Relaxed structures: Ni12Sn3Bi

The amount of Zn in Ni12Sn3Bi was varied, by putting it in place of one Ni atom (site 3 of 5) in cells of 64, 32 and 16 atoms. In each cell the atoms and the lattice relaxed.

Ni12Sn3Bi (P4/mmm), relaxed in PBEsol (our DFT code):
{"group": "P4/mmm", "cell": {"a": 3.701, "c": 14.791}, "sites": [["Bi", "1d", 0.5, 0.5, 0.5], ["Ni", "1a", 0, 0, 0], ["Ni", "1b", 0, 0, 0.5], ["Ni", "2g", 0, 0, 0.2485], ["Ni", "4i", 0, 0.5, 0.1236], ["Ni", "4i", 0, 0.5, 0.3703], ["Sn", "1c", 0.5, 0.5, 0], ["Sn", "2h", 0.5, 0.5, 0.2458]]}

Ni12Sn3Bi (P4/mmm), relaxed in optB86b-vdW (VASP):
{"group": "P4/mmm", "cell": {"a": 3.73, "c": 14.908}, "sites": [["Bi", "1d", 0.5, 0.5, 0.5], ["Ni", "1a", 0, 0, 0], ["Ni", "1b", 0, 0, 0.5], ["Ni", "2g", 0, 0, 0.2484], ["Ni", "4i", 0, 0.5, 0.1235], ["Ni", "4i", 0, 0.5, 0.3699], ["Sn", "1c", 0.5, 0.5, 0], ["Sn", "2h", 0.5, 0.5, 0.2455]]}

Ni12Sn3Bi (P4/mmm), relaxed in vdW-DF3-opt1 (Quantum ESPRESSO):
{"group": "P4/mmm", "cell": {"a": 3.71, "c": 14.829}, "sites": [["Bi", "1d", 0.5, 0.5, 0.5], ["Ni", "1a", 0, 0, 0], ["Ni", "1b", 0, 0, 0.5], ["Ni", "2g", 0, 0, 0.2484], ["Ni", "4i", 0, 0.5, 0.1235], ["Ni", "4i", 0, 0.5, 0.3699], ["Sn", "1c", 0.5, 0.5, 0], ["Sn", "2h", 0.5, 0.5, 0.2456]]}

Ni12Sn3Bi (P4/mmm), relaxed in r2SCAN+rVV10 (our DFT code):
{"group": "P4/mmm", "cell": {"a": 3.699, "c": 14.784}, "sites": [["Bi", "1d", 0.5, 0.5, 0.5], ["Ni", "1a", 0, 0, 0], ["Ni", "1b", 0, 0, 0.5], ["Ni", "2g", 0, 0, 0.2484], ["Ni", "4i", 0, 0.5, 0.1236], ["Ni", "4i", 0, 0.5, 0.3702], ["Sn", "1c", 0.5, 0.5, 0], ["Sn", "2h", 0.5, 0.5, 0.2457]]}

Ni12Sn3Bi (P4/mmm), relaxed in HSE06 (our DFT code):
{"group": "P4/mmm", "cell": {"a": 3.706, "c": 14.815}, "sites": [["Bi", "1d", 0.5, 0.5, 0.5], ["Ni", "1a", 0, 0, 0], ["Ni", "1b", 0, 0, 0.5], ["Ni", "2g", 0, 0, 0.2488], ["Ni", "4i", 0, 0.5, 0.1237], ["Ni", "4i", 0, 0.5, 0.3708], ["Sn", "1c", 0.5, 0.5, 0], ["Sn", "2h", 0.5, 0.5, 0.2456]]}

Ni12Sn3Bi (P4/mmm), relaxed in LDA (CP2K):
{"group": "P4/mmm", "cell": {"a": 3.667, "c": 14.651}, "sites": [["Bi", "1d", 0.5, 0.5, 0.5], ["Ni", "1a", 0, 0, 0], ["Ni", "1b", 0, 0, 0.5], ["Ni", "2g", 0, 0, 0.248], ["Ni", "4i", 0, 0.5, 0.1233], ["Ni", "4i", 0, 0.5, 0.3695], ["Sn", "1c", 0.5, 0.5, 0], ["Sn", "2h", 0.5, 0.5, 0.2454]]}

Zn substituting for Ni (site 3 of 5) in Ni12Sn3Bi (P4/mmm), 2.08% Zn, relaxed in r2SCAN (our DFT code):
{"group": "I4mm", "cell": {"a": 7.456, "c": 29.586}, "sites": [["Bi", "8c", 0.249, 0.249, 0.2503], ["Ni", "2a", 0, 0, 0.0007], ["Ni", "2a", 0, 0, 0.2491], ["Ni", "2a", 0, 0, 0.3764], ["Ni", "2a", 0, 0, 0.5], ["Ni", "2a", 0, 0, 0.6245], ["Ni", "2a", 0, 0, 0.7499], ["Ni", "2a", 0, 0, 0.8756], ["Ni", "4b", 0, 0.5, 0.1241], ["Ni", "4b", 0, 0.5, 0.2502], ["Ni", "4b", 0, 0.5, 0.3759], ["Ni", "4b", 0, 0.5, 0.4999], ["Ni", "8d", 0, 0.2495, 0.3152], ["Ni", "8d", 0, 0.2497, 0.9381], ["Ni", "8d", 0, 0.2499, 0.815], ["Ni", "8d", 0, 0.25, 0.4384], ["Ni", "8d", 0, 0.2502, 0.1837], ["Ni", "8d", 0, 0.2507, 0.5609], ["Ni", "8d", 0, 0.2513, 0.6859], ["Ni", "8d", 0, 0.2515, 0.0628], ["Sn", "8c", 0.242, 0.242, 0.6229], ["Sn", "8c", 0.2488, 0.2488, 0.9998], ["Sn", "8c", 0.2499, 0.2499, 0.3771], ["Zn", "2a", 0, 0, 0.1229]]}

Zn substituting for Ni (site 3 of 5) in Ni12Sn3Bi (P4/mmm), 2.08% Zn, relaxed in PBEsol (our DFT code):
{"group": "I4mm", "cell": {"a": 7.431, "c": 29.49}, "sites": [["Bi", "8c", 0.249, 0.249, 0.2503], ["Ni", "2a", 0, 0, 0.0007], ["Ni", "2a", 0, 0, 0.2492], ["Ni", "2a", 0, 0, 0.3763], ["Ni", "2a", 0, 0, 0.4999], ["Ni", "2a", 0, 0, 0.6246], ["Ni", "2a", 0, 0, 0.75], ["Ni", "2a", 0, 0, 0.8756], ["Ni", "4b", 0, 0.5, 0.1242], ["Ni", "4b", 0, 0.5, 0.2502], ["Ni", "4b", 0, 0.5, 0.3759], ["Ni", "4b", 0, 0.5, 0.4999], ["Ni", "8d", 0, 0.2495, 0.3151], ["Ni", "8d", 0, 0.2497, 0.9381], ["Ni", "8d", 0, 0.2499, 0.8149], ["Ni", "8d", 0, 0.25, 0.4384], ["Ni", "8d", 0, 0.2502, 0.1839], ["Ni", "8d", 0, 0.2507, 0.561], ["Ni", "8d", 0, 0.2513, 0.686], ["Ni", "8d", 0, 0.2514, 0.0627], ["Sn", "8c", 0.2421, 0.2421, 0.623], ["Sn", "8c", 0.2489, 0.2489, 0.9998], ["Sn", "8c", 0.2499, 0.2499, 0.3771], ["Zn", "2a", 0, 0, 0.123]]}

Zn substituting for Ni (site 3 of 5) in Ni12Sn3Bi (P4/mmm), 2.08% Zn, relaxed in r2SCAN+rVV10 (our DFT code):
{"group": "I4mm", "cell": {"a": 7.428, "c": 29.472}, "sites": [["Bi", "8c", 0.249, 0.249, 0.2503], ["Ni", "2a", 0, 0, 0.0007], ["Ni", "2a", 0, 0, 0.2491], ["Ni", "2a", 0, 0, 0.3764], ["Ni", "2a", 0, 0, 0.4999], ["Ni", "2a", 0, 0, 0.6245], ["Ni", "2a", 0, 0, 0.75], ["Ni", "2a", 0, 0, 0.8756], ["Ni", "4b", 0, 0.5, 0.1241], ["Ni", "4b", 0, 0.5, 0.2502], ["Ni", "4b", 0, 0.5, 0.3759], ["Ni", "4b", 0, 0.5, 0.4999], ["Ni", "8d", 0, 0.2495, 0.3151], ["Ni", "8d", 0, 0.2497, 0.9381], ["Ni", "8d", 0, 0.2499, 0.8149], ["Ni", "8d", 0, 0.25, 0.4384], ["Ni", "8d", 0, 0.2502, 0.1838], ["Ni", "8d", 0, 0.2507, 0.561], ["Ni", "8d", 0, 0.2513, 0.686], ["Ni", "8d", 0, 0.2515, 0.0627], ["Sn", "8c", 0.2421, 0.2421, 0.623], ["Sn", "8c", 0.2488, 0.2488, 0.9998], ["Sn", "8c", 0.2499, 0.2499, 0.3771], ["Zn", "2a", 0, 0, 0.123]]}

Zn substituting for Ni (site 3 of 5) in Ni12Sn3Bi (P4/mmm), 4.17% Zn, relaxed in r2SCAN (our DFT code):
{"group": "I4mm", "cell": {"a": 5.298, "c": 29.445}, "sites": [["Bi", "4b", 0, 0.5, 0.2504], ["Ni", "2a", 0, 0, 0.0005], ["Ni", "2a", 0, 0, 0.2493], ["Ni", "2a", 0, 0, 0.3762], ["Ni", "2a", 0, 0, 0.4996], ["Ni", "2a", 0, 0, 0.624], ["Ni", "2a", 0, 0, 0.7507], ["Ni", "2a", 0, 0, 0.8761], ["Ni", "8c", 0.2478, 0.2478, 0.5619], ["Ni", "8c", 0.2486, 0.2486, 0.6846], ["Ni", "8c", 0.2493, 0.2493, 0.3152], ["Ni", "8c", 0.2496, 0.2496, 0.9383], ["Sn", "4b", 0, 0.5, 0.123], ["Sn", "4b", 0, 0.5, 0.3771], ["Sn", "4b", 0, 0.5, 0.4997], ["Zn", "2a", 0, 0, 0.123]]}

Zn substituting for Ni (site 3 of 5) in Ni12Sn3Bi (P4/mmm), 4.17% Zn, relaxed in PBEsol (our DFT code):
{"group": "I4mm", "cell": {"a": 5.279, "c": 29.359}, "sites": [["Bi", "4b", 0, 0.5, 0.2504], ["Ni", "2a", 0, 0, 0.0004], ["Ni", "2a", 0, 0, 0.2493], ["Ni", "2a", 0, 0, 0.3761], ["Ni", "2a", 0, 0, 0.4997], ["Ni", "2a", 0, 0, 0.6241], ["Ni", "2a", 0, 0, 0.7506], ["Ni", "2a", 0, 0, 0.876], ["Ni", "8c", 0.2479, 0.2479, 0.5619], ["Ni", "8c", 0.2485, 0.2485, 0.6848], ["Ni", "8c", 0.2494, 0.2494, 0.3151], ["Ni", "8c", 0.2496, 0.2496, 0.9383], ["Sn", "4b", 0, 0.5, 0.1231], ["Sn", "4b", 0, 0.5, 0.377], ["Sn", "4b", 0, 0.5, 0.4997], ["Zn", "2a", 0, 0, 0.1232]]}

Zn substituting for Ni (site 3 of 5) in Ni12Sn3Bi (P4/mmm), 4.17% Zn, relaxed in r2SCAN+rVV10 (our DFT code):
{"group": "I4mm", "cell": {"a": 5.277, "c": 29.341}, "sites": [["Bi", "4b", 0, 0.5, 0.2504], ["Ni", "2a", 0, 0, 0.0005], ["Ni", "2a", 0, 0, 0.2494], ["Ni", "2a", 0, 0, 0.3762], ["Ni", "2a", 0, 0, 0.4996], ["Ni", "2a", 0, 0, 0.624], ["Ni", "2a", 0, 0, 0.7507], ["Ni", "2a", 0, 0, 0.876], ["Ni", "8c", 0.2478, 0.2478, 0.5619], ["Ni", "8c", 0.2486, 0.2486, 0.6847], ["Ni", "8c", 0.2494, 0.2494, 0.3151], ["Ni", "8c", 0.2496, 0.2496, 0.9383], ["Sn", "4b", 0, 0.5, 0.123], ["Sn", "4b", 0, 0.5, 0.3771], ["Sn", "4b", 0, 0.5, 0.4997], ["Zn", "2a", 0, 0, 0.1231]]}

Zn substituting for Ni (site 3 of 5) in Ni12Sn3Bi (P4/mmm), 8.33% Zn, relaxed in r2SCAN (our DFT code) (doubtful):
16
Lattice="3.7664 0 0 0 3.7664 0 0 0 14.7181" pbc="T T T"
Ni 1.883 0 1.811
Ni 0 1.883 1.811
Zn 0 0 3.608
Sn 1.883 1.883 3.62
Ni 1.883 0 5.43
Ni 0 1.883 5.43
Ni 0 0 7.436
Bi 1.883 1.883 7.365
Ni 1.883 0 9.293
Ni 0 1.883 9.293
Ni 0 0 11.078
Sn 1.883 1.883 11.102
Ni 1.883 0 12.898
Ni 0 1.883 12.898
Ni 0 0 14.685
Sn 1.883 1.883 14.704

Zn substituting for Ni (site 3 of 5) in Ni12Sn3Bi (P4/mmm), 8.33% Zn, relaxed in PBEsol (our DFT code):
16
Lattice="3.7539 0 0 0 3.7539 0 0 0 14.6573" pbc="T T T"
Ni 1.877 0 1.805
Ni 0 1.877 1.805
Zn 0 0 3.599
Sn 1.877 1.877 3.608
Ni 1.877 0 5.414
Ni 0 1.877 5.414
Bi 1.877 1.877 7.337
Ni 0 0 7.392
Ni 1.877 0 9.249
Ni 0 1.877 9.249
Ni 0 0 11.029
Sn 1.877 1.877 11.053
Ni 1.877 0 12.844
Ni 0 1.877 12.844
Ni 0 0 14.629
Sn 1.877 1.877 14.643

Zn substituting for Ni (site 3 of 5) in Ni12Sn3Bi (P4/mmm), 8.33% Zn, relaxed in optB86b-vdW (VASP):
16
Lattice="3.7869 0 0 0 3.7869 0 0 0 14.7618" pbc="T T T"
Ni 1.893 0 1.815
Ni 0 1.893 1.815
Zn 0 0 3.618
Sn 1.893 1.893 3.631
Ni 1.893 0 5.447
Ni 0 1.893 5.447
Ni 0 0 7.449
Bi 1.893 1.893 7.391
Ni 1.893 0 9.322
Ni 0 1.893 9.322
Ni 0 0 11.112
Sn 1.893 1.893 11.136
Ni 1.893 0 12.937
Ni 0 1.893 12.937
Ni 0 0 14.733
Sn 1.893 1.893 14.746

Zn substituting for Ni (site 3 of 5) in Ni12Sn3Bi (P4/mmm), 8.33% Zn, relaxed in vdW-DF3-opt1 (Quantum ESPRESSO):
16
Lattice="3.7639 0 0 0 3.7639 0 0 0 14.6962" pbc="T T T"
Ni 1.882 0 1.808
Ni 0 1.882 1.808
Zn 0 0 3.602
Sn 1.882 1.882 3.615
Ni 1.882 0 5.421
Ni 0 1.882 5.421
Ni 0 0 7.421
Bi 1.882 1.882 7.355
Ni 1.882 0 9.28
Ni 0 1.882 9.28
Ni 0 0 11.062
Sn 1.882 1.882 11.086
Ni 1.882 0 12.88
Ni 0 1.882 12.88
Ni 0 0 14.667
Sn 1.882 1.882 14.682

Zn substituting for Ni (site 3 of 5) in Ni12Sn3Bi (P4/mmm), 8.33% Zn, relaxed in r2SCAN+rVV10 (our DFT code):
16
Lattice="3.7519 0 0 0 3.7519 0 0 0 14.6586" pbc="T T T"
Ni 1.876 0 1.805
Ni 0 1.876 1.805
Zn 0 0 3.597
Sn 1.876 1.876 3.607
Ni 1.876 0 5.412
Ni 0 1.876 5.412
Bi 1.876 1.876 7.335
Ni 0 0 7.4
Ni 1.876 0 9.252
Ni 0 1.876 9.252
Ni 0 0 11.032
Sn 1.876 1.876 11.056
Ni 1.876 0 12.845
Ni 0 1.876 12.845
Ni 0 0 14.627
Sn 1.876 1.876 14.645

Zn substituting for Ni (site 3 of 5) in Ni12Sn3Bi (P4/mmm), 8.33% Zn, relaxed in HSE06 (our DFT code):
16
Lattice="3.7734 0 0 0 3.7734 0 0 0 14.6183" pbc="T T T"
Ni 1.887 0 1.809
Ni 0 1.887 1.809
Zn 0 0 3.586
Sn 1.887 1.887 3.6
Ni 1.887 0 5.395
Ni 0 1.887 5.395
Bi 1.887 1.887 7.319
Ni 0 0 7.372
Ni 1.887 0 9.22
Ni 0 1.887 9.22
Ni 0 0 11.002
Sn 1.887 1.887 11.025
Ni 1.887 0 12.811
Ni 0 1.887 12.811
Ni 0 0 14.59
Sn 1.887 1.887 14.602

Zn substituting for Ni (site 3 of 5) in Ni12Sn3Bi (P4/mmm), 8.33% Zn, relaxed in LDA (CP2K):
16
Lattice="3.719 0 0 0 3.719 0 0 0 14.5253" pbc="T T T"
Ni 1.86 0 1.779
Ni 0 1.86 1.779
Zn 0 0 3.558
Sn 1.86 1.86 3.572
Ni 1.86 0 5.361
Ni 0 1.86 5.361
Ni 0 0 7.338
Bi 1.86 1.86 7.27
Ni 1.86 0 9.177
Ni 0 1.86 9.177
Ni 0 0 10.937
Sn 1.86 1.86 10.959
Ni 1.86 0 12.729
Ni 0 1.86 12.729
Ni 0 0 14.494
Sn 1.86 1.86 14.508
